Relaxed crystal structures

RbNaCr2O4 (R-3m), relaxed in r2SCAN+U:
{"group": "R-3m", "cell": {"a": 3.047, "c": 34.511}, "sites": [["Na", "3a", 0, 0, 0], ["Rb", "3b", 0, 0, 0.5], ["Cr", "6c", 0, 0, 0.2575], ["O", "6c", 0, 0, 0.1053], ["O", "6c", 0, 0, 0.3793]]}

RbLiCr2O4 (R-3m), relaxed in r2SCAN+U:
{"group": "R-3m", "cell": {"a": 3.014, "c": 33.026}, "sites": [["Li", "3a", 0, 0, 0], ["Rb", "3b", 0, 0, 0.5], ["Cr", "6c", 0, 0, 0.2621], ["O", "6c", 0, 0, 0.1025], ["O", "6c", 0, 0, 0.373]]}

KCrO2 (R3m), relaxed in r2SCAN:
{"group": "R3m", "cell": {"a": 3.03, "c": 18.083}, "sites": [["K", "3a", 0, 0, 0.168], ["Cr", "3a", 0, 0, -0.0012], ["O", "3a", 0, 0, 0.3892], ["O", "3a", 0, 0, 0.6085]]}

KCrO2 (R-3m), relaxed in HSE06:
{"group": "R-3m", "cell": {"a": 3.044, "c": 17.877}, "sites": [["K", "3a", 0, 0, 0], ["Cr", "3b", 0, 0, 0.5], ["O", "6c", 0, 0, 0.2234]]}
